Relaxed surfaces of Ni5P4 (P3m1)

Miller indices refer to the conventional cell with roughly a = 6.8 Å, c = 5.5 Å. A slab's termination, or an adsorbate's site, needn't be the most stable one. Unless it was free, the lattice is the bulk crystal's, which may come from another functional.

A (10-10) slab (40 Ni and 32 P atoms), relaxed in r2SCAN with the first 28 atoms held:
72
Lattice="5.6145 0 0 0 13.7916 0 0 0 25.9239" pbc="T T F"
Ni 0.182 3.448 11.016
Ni 0.182 10.344 11.016
P 2.461 3.448 11.138
P 2.461 10.344 11.138
P 2.958 0 11.38
Ni 5.027 0 11.38
P 2.958 6.896 11.38
Ni 5.027 6.896 11.38
P 5.531 1.833 12.438
P 5.531 5.063 12.438
P 5.531 8.728 12.438
P 5.531 11.959 12.438
Ni 3.306 1.873 12.461
Ni 3.306 5.023 12.461
Ni 3.306 8.769 12.461
Ni 3.306 11.919 12.461
Ni 1.458 0 12.962
Ni 1.458 6.896 12.962
Ni 0.182 1.409 14.548
P 2.461 1.515 14.487
P 2.461 5.381 14.487
Ni 0.182 5.487 14.548
Ni 0.182 8.304 14.548
P 2.461 8.41 14.487
P 2.461 12.277 14.487
Ni 0.182 12.383 14.548
Ni 3.306 3.448 15.189
Ni 3.306 10.344 15.189
P 1.385 1.377 8.398
P 1.385 5.519 8.398
P 2.242 8.71 8.567
P 2.242 11.978 8.567
Ni 0.133 9.195 8.82
Ni 0.133 11.493 8.82
Ni 1.406 3.448 8.986
P 5.118 7.208 9.018
P 5.118 13.479 9.018
P 3.733 10.344 9.148
Ni 3.027 0.136 9.201
Ni 5.02 1.797 9.244
P 3.635 3.448 9.244
Ni 5.02 5.099 9.244
Ni 3.027 6.759 9.201
Ni 1.422 1.4 10.725
Ni 1.422 5.496 10.725
Ni 1.467 8.298 10.693
Ni 1.467 12.39 10.693
P 5.515 3.448 15.164
P 3.952 6.904 15.373
P 5.55 10.344 15.391
P 3.952 13.783 15.373
Ni 1.392 2.179 16.468
Ni 1.392 4.717 16.468
Ni 1.514 9.003 16.536
Ni 1.514 11.684 16.536
Ni 0.092 0.07 16.751
Ni 0.092 6.826 16.751
Ni 4.8 3.448 17.208
Ni 3.544 1.237 17.331
Ni 3.544 5.659 17.331
Ni 3.77 8.243 17.432
P 3.064 10.344 17.354
Ni 3.77 12.444 17.432
Ni 5.21 10.344 17.605
P 2.772 3.448 17.67
P 1.98 7.123 17.933
P 1.98 13.564 17.933
P 5.524 1.665 18.266
P 5.524 5.231 18.266
P 0.195 8.395 18.369
P 0.195 12.292 18.369
Ni 0.991 3.448 18.791

A (10-10) slab (20 Ni and 16 P atoms), relaxed in r2SCAN with the first 14 atoms held:
36
Lattice="5.6145 0 0 0 6.8958 0 0 0 24.3991" pbc="T T F"
P 2.958 0 9.855
Ni 5.027 0 9.855
P 5.531 1.833 10.913
Ni 3.306 1.873 10.936
Ni 3.306 5.023 10.936
P 5.531 5.063 10.913
Ni 1.458 0 11.437
Ni 0.182 1.409 13.023
P 2.461 1.515 12.962
P 2.461 5.381 12.962
Ni 0.182 5.487 13.023
Ni 3.306 3.448 13.665
P 5.531 3.448 13.711
P 3.899 0 13.836
P 2.124 1.771 6.96
P 2.124 5.124 6.96
Ni 5.546 2.164 7.347
Ni 5.546 4.732 7.347
P 3.607 3.448 7.505
Ni 3.254 0 7.713
P 5.425 0 7.659
Ni 1.454 1.369 9.093
Ni 1.454 5.527 9.093
P 2.535 3.448 9.507
Ni 0.281 3.448 9.559
Ni 1.437 2.129 14.972
Ni 1.437 4.767 14.972
Ni 0.066 0 15.211
Ni 4.884 3.448 15.749
Ni 3.638 1.279 15.799
Ni 3.638 5.616 15.799
P 2.83 3.448 16.117
P 1.947 0 16.392
P 0.025 1.62 16.778
P 0.025 5.276 16.778
Ni 1.083 3.448 17.299

A (10-11) slab (30 Ni and 24 P atoms), relaxed in r2SCAN with the first 18 atoms held:
54
Lattice="6.8958 0 0 -3.4479 8.1968 0 0 0 25.2448" pbc="T T F"
P 3.448 2.752 11.081
Ni 2.078 4.773 11.295
Ni 4.818 4.773 11.295
Ni -1.575 7.403 11.36
Ni 1.575 7.403 11.36
Ni 1.409 2.433 11.745
Ni 5.487 2.433 11.745
P 0 5.861 11.65
P 3.448 6.377 11.847
P 1.833 0.714 12.997
P 5.063 0.714 12.997
P -1.515 3.949 13.447
P 1.515 3.949 13.447
Ni 3.448 7.794 13.354
Ni 3.448 5.04 13.581
Ni 0 2.151 13.761
P 0 5.572 13.896
Ni 0 8.056 14.164
P 0 7.254 6.84
P 0 1.536 6.919
Ni 2.064 0.802 7.299
Ni 4.831 0.802 7.299
P 3.448 2.495 7.488
Ni -1.785 6.725 7.864
Ni 1.785 6.725 7.864
Ni 1.258 2.878 8.259
Ni 5.637 2.878 8.259
P -1.624 4.957 8.957
P 1.624 4.957 8.957
Ni 3.448 3.826 9.151
P 1.494 0.098 9.357
P 5.402 0.098 9.357
Ni 3.448 1.254 9.447
Ni 3.448 6.435 9.66
P 0 1.804 9.895
Ni 0 4.086 10.131
Ni 1.41 0.51 15.179
Ni 5.486 0.51 15.179
P 3.448 6.673 15.193
Ni 1.799 3.035 15.522
Ni 5.096 3.035 15.522
P 3.448 1.501 15.743
Ni -1.417 6.393 15.832
Ni 1.417 6.393 15.832
P 0 1.859 16.113
P -1.752 4.645 17.114
P 1.752 4.645 17.114
Ni 3.448 8.003 17.077
Ni 3.448 3.372 17.389
Ni 0 3.492 17.389
Ni 0 5.968 17.81
P -1.471 7.608 17.835
P 1.471 7.608 17.835
P 3.448 1.093 17.907

A (10-12) slab (50 Ni and 40 P atoms), relaxed in r2SCAN with the first 32 atoms held:
90
Lattice="6.8958 0 0 0 13.1977 0 0 0 26.5039" pbc="T T F"
P 3.448 11.638 11.036
Ni 1.873 13.194 11.237
Ni 5.023 13.194 11.237
P 0 12.068 11.383
Ni 0 5.153 11.566
Ni 3.448 7.456 11.892
P 3.448 3.454 12.071
P 1.933 9.263 12.152
P 4.963 9.263 12.152
Ni 1.409 2.944 12.604
Ni 5.487 2.944 12.604
Ni 0 10.258 12.617
Ni 2.078 5.309 12.902
Ni 4.818 5.309 12.902
P 3.448 10.667 13.081
P 1.833 0.922 13.261
P 5.063 0.922 13.261
Ni 0 12.948 13.255
P 0 6.233 13.576
Ni 1.575 7.79 13.778
Ni 5.321 7.79 13.778
P 3.448 6.663 13.924
Ni 3.448 12.946 14.106
Ni 0 2.052 14.433
P 0 11.247 14.612
P 1.515 3.859 14.693
P 5.381 3.859 14.693
Ni 2.039 10.738 15.144
Ni 4.857 10.738 15.144
Ni 3.448 4.854 15.158
Ni 1.37 13.102 15.442
Ni 5.526 13.102 15.442
P 3.448 1.639 7.118
Ni 0 9.6 7.609
P 1.571 7.807 7.813
P 5.325 7.807 7.813
P 3.448 4.843 7.984
P 1.38 11.432 8.111
P 5.515 11.432 8.111
Ni 2.184 0.296 8.228
Ni 4.712 0.296 8.228
Ni 2.134 3.042 8.237
Ni 4.762 3.042 8.237
P 3.448 8.884 8.325
Ni 1.514 5.606 8.416
Ni 5.382 5.606 8.416
P 0 3.94 8.502
Ni 3.448 11.013 8.823
Ni 0 12.895 9.316
P 0 9.116 9.674
P 1.388 1.57 9.782
P 5.508 1.57 9.782
Ni 0 6.944 9.782
Ni 2.041 8.311 10.069
Ni 4.855 8.311 10.069
Ni 3.448 4.756 10.2
Ni 3.448 2.028 10.329
Ni 1.404 10.736 10.381
Ni 5.492 10.736 10.381
P 0 3.113 10.647
P 1.816 6.142 10.702
P 5.08 6.142 10.702
P 0 5.315 15.659
P 1.711 8.754 15.793
P 5.184 8.754 15.793
Ni 3.448 7.423 15.873
P 3.448 0.727 16.036
Ni 1.891 2.247 16.23
Ni 5.005 2.247 16.23
Ni 0 7.574 16.259
P 0 1.078 16.683
Ni 3.448 9.753 16.897
Ni 1.701 4.54 16.96
Ni 5.195 4.54 16.96
Ni 0 12.011 17.13
P 3.448 5.628 17.288
P 2.014 11.457 17.389
P 4.882 11.457 17.389
Ni 0 2.897 17.761
Ni 0 5.766 17.926
Ni 2.143 7.166 18.02
Ni 4.753 7.166 18.02
Ni 1.312 9.43 17.959
Ni 5.584 9.43 17.959
Ni 3.448 1.46 18.062
P 1.969 2.969 18.452
P 4.927 2.969 18.452
P 0 7.759 18.636
P 3.448 12.564 18.626
P 3.448 8.72 18.869

A (11-21) slab (40 Ni and 32 P atoms), relaxed in r2SCAN with the first 27 atoms held:
72
Lattice="8.8924 0 0 0.8711 8.8496 0 0 0 25.4787" pbc="T T F"
P 3.053 2.441 10.828
Ni 3.66 7.593 10.836
P 8.84 1.38 10.873
P 4.745 5.729 11.059
P 8.087 7.33 11.089
Ni 0.866 5.926 11.27
Ni 7.426 2.946 11.373
Ni 7.139 5.403 11.471
P 5.136 1.968 11.581
Ni 1.983 0.73 12.074
P 5.099 8.815 12.119
Ni 9.393 8.513 12.171
P 2.24 7.234 12.435
P 8.947 4.243 12.476
Ni 2.087 3.351 12.613
Ni 5.241 4.259 12.574
Ni 6.854 7.671 12.866
Ni 8.75 2.006 13.241
Ni 6.334 1.956 13.774
P 3.492 4.594 13.811
P 6.598 5.654 13.767
P 7.419 0.092 13.997
P 1.868 1.693 14.027
Ni 3.54 0.29 14.208
Ni 2.078 6.16 14.311
Ni 1.791 8.616 14.409
P 8.681 5.181 14.519
P 6.328 7.383 7.792
P 1.479 2.538 7.943
Ni 2.58 4.348 7.968
P 9.28 8.65 8.092
Ni 9.084 4.316 8.292
P 2.327 7.764 8.507
Ni 4.367 8.209 8.549
Ni 3.609 2.093 8.567
P 5.246 0.516 8.766
Ni 8.444 2.008 8.793
P 4.483 4.067 8.808
Ni 8.201 6.701 8.952
Ni 5.876 5.637 9.084
P 1.454 5.849 9.079
Ni 5.906 2.427 9.47
P 7.371 4.085 9.456
Ni 1.72 1 9.633
Ni 7.183 0.283 9.897
Ni 2.932 4.641 10.435
Ni 6.059 7.68 10.381
P 7.617 3.151 15.028
Ni 5.45 4.051 15.029
P 4.661 1.859 15.241
Ni 8.438 7.204 15.214
Ni 2.762 3.19 15.252
P 3.649 7.375 15.373
Ni 5.778 6.672 15.603
Ni 0.425 2.575 16.247
Ni 7.27 0.787 16.366
Ni 1.009 5.166 16.364
Ni 3.503 5.332 16.471
P 0.579 0.397 16.593
Ni 4.733 0.291 16.822
Ni 2.45 1.427 17.048
P 5.572 4.952 17.105
P 7.231 7.744 17.052
Ni 4.49 2.965 17.154
Ni 7.018 3.261 17.178
Ni 7.595 5.663 17.323
Ni 9.435 7.521 17.414
P 3.674 8.199 17.392
P 2.22 3.564 17.476
P 8.909 4.042 18.05
P 5.925 1.592 18.123
P 2.376 6.534 18.085

A (01-11) slab (30 Ni and 24 P atoms), relaxed in r2SCAN with the first 18 atoms held:
54
Lattice="6.8958 0 0 3.4479 8.1968 0 0 0 25.7016" pbc="T T F"
P 3.448 4.121 11.081
P 3.448 1.862 11.231
Ni 3.448 8.043 11.749
P 6.896 2.026 11.759
Ni 4.857 6.013 11.906
Ni 8.935 6.013 11.906
P 6.896 5.331 12.184
Ni 1.873 1.477 12.752
Ni 5.023 1.477 12.752
Ni 6.896 3.443 13.266
P 4.963 7.619 13.525
P 8.829 7.619 13.525
Ni 3.448 4.236 13.577
Ni 5.526 5.42 14.214
Ni 8.266 5.42 14.214
P 1.833 3.018 14.358
P 5.063 3.018 14.358
Ni 6.896 7.686 14.621
P 3.448 1.114 7.061
P 3.448 6.455 7.328
P 6.896 7.228 7.323
Ni 3.448 4.42 7.966
Ni 2.024 2.358 8.108
Ni 4.872 2.358 8.108
P 6.896 1.616 8.261
Ni 5.355 6.109 8.417
Ni 8.437 6.109 8.417
Ni 3.448 7.786 9.006
Ni 3.448 0.243 9.421
P 1.853 4.114 9.406
P 5.043 4.114 9.406
Ni 1.373 1.43 10.219
Ni 5.523 1.43 10.219
P 5.197 7.353 10.247
P 8.595 7.353 10.247
Ni 6.896 3.817 10.564
P 3.448 7.754 15.13
P 3.448 5.517 15.445
Ni 1.534 1.328 15.579
Ni 5.362 1.328 15.579
Ni 6.896 3.466 15.791
P 6.896 5.772 15.932
P 3.448 0.53 16.428
Ni 3.448 2.75 16.547
Ni 5.049 5.093 16.956
Ni 8.742 5.093 16.956
Ni 6.896 0.271 17.179
P 1.407 2.795 17.477
P 5.489 2.795 17.477
Ni 6.896 6.863 17.774
Ni 2.169 0.817 18.085
Ni 4.727 0.817 18.085
P 4.664 6.952 18.239
P 9.128 6.952 18.239

A (01-12) slab (50 Ni and 40 P atoms), relaxed in r2SCAN with the first 36 atoms held:
90
Lattice="6.8958 0 0 0 13.1977 0 0 0 27.2422" pbc="T T F"
Ni 1.873 0.428 11.47
Ni 5.023 0.428 11.47
Ni 2.078 9.129 11.541
Ni 4.818 9.129 11.541
P 1.515 11.433 11.567
P 5.381 11.433 11.567
P 0 4.268 12.124
Ni 2.039 5.003 12.071
Ni 4.857 5.003 12.071
Ni 0 2.139 12.568
Ni 3.448 6.981 12.551
Ni 3.448 11.157 12.631
P 0 9.059 12.683
Ni 3.448 2.795 13.109
P 3.448 9.052 13.236
P 0 11.253 13.241
P 1.833 1.396 13.474
P 5.063 1.396 13.474
Ni 1.575 8.221 14.011
Ni 5.321 8.221 14.011
Ni 1.37 3.724 14.082
Ni 5.526 3.724 14.082
P 1.933 6.029 14.108
P 4.963 6.029 14.108
Ni 1.409 12.797 14.612
Ni 5.487 12.797 14.612
P 3.448 12.061 14.664
Ni 0 1.577 15.091
Ni 3.448 9.932 15.108
P 3.448 3.654 15.224
Ni 0 5.752 15.171
Ni 0 10.588 15.65
P 0 3.647 15.777
P 3.448 5.849 15.781
P 1.615 9.189 16.015
P 5.281 9.189 16.015
P 0 1.578 5.962
Ni 1.887 1.875 6.925
Ni 5.008 1.875 6.925
Ni 0 0.172 7.575
P 3.448 5.988 8.077
P 1.196 3.419 8.182
P 5.7 3.419 8.182
Ni 3.448 0.277 8.347
Ni 3.448 3.742 8.294
P 1.684 12.258 8.376
P 5.212 12.258 8.376
P 0 8.88 8.488
P 0 6.675 8.886
Ni 1.512 1.393 9.202
Ni 5.384 1.393 9.202
Ni 1.788 5.246 9.414
Ni 5.107 5.246 9.414
Ni 1.43 10.352 9.474
Ni 5.466 10.352 9.474
P 3.448 9.458 9.567
Ni 3.448 7.297 9.787
Ni 0 12.354 10.008
Ni 0 3.33 10.117
P 3.448 1.638 10.282
Ni 0 8.157 10.636
P 0 1.226 10.71
P 3.448 3.915 10.657
P 1.689 6.84 10.984
P 5.207 6.84 10.984
Ni 1.898 2.763 16.58
Ni 4.998 2.763 16.58
Ni 1.78 7.115 16.578
Ni 5.116 7.115 16.578
Ni 2.125 11.473 16.575
Ni 4.771 11.473 16.575
P 1.526 0.556 16.672
P 5.37 0.556 16.672
P 0 5.997 17.265
Ni 3.448 8.74 17.35
Ni 3.448 0.088 17.605
P 0 11.304 17.752
Ni 0 3.86 17.947
Ni 3.448 5.945 17.989
P 0 0.263 18.235
Ni 0 7.887 18.311
Ni 1.517 9.806 18.267
Ni 5.379 9.806 18.267
P 2.313 3.953 18.398
P 4.583 3.953 18.398
P 3.448 11.104 18.368
Ni 1.247 5.748 18.981
Ni 5.649 5.748 18.981
P 2.102 7.746 18.995
P 4.794 7.746 18.995
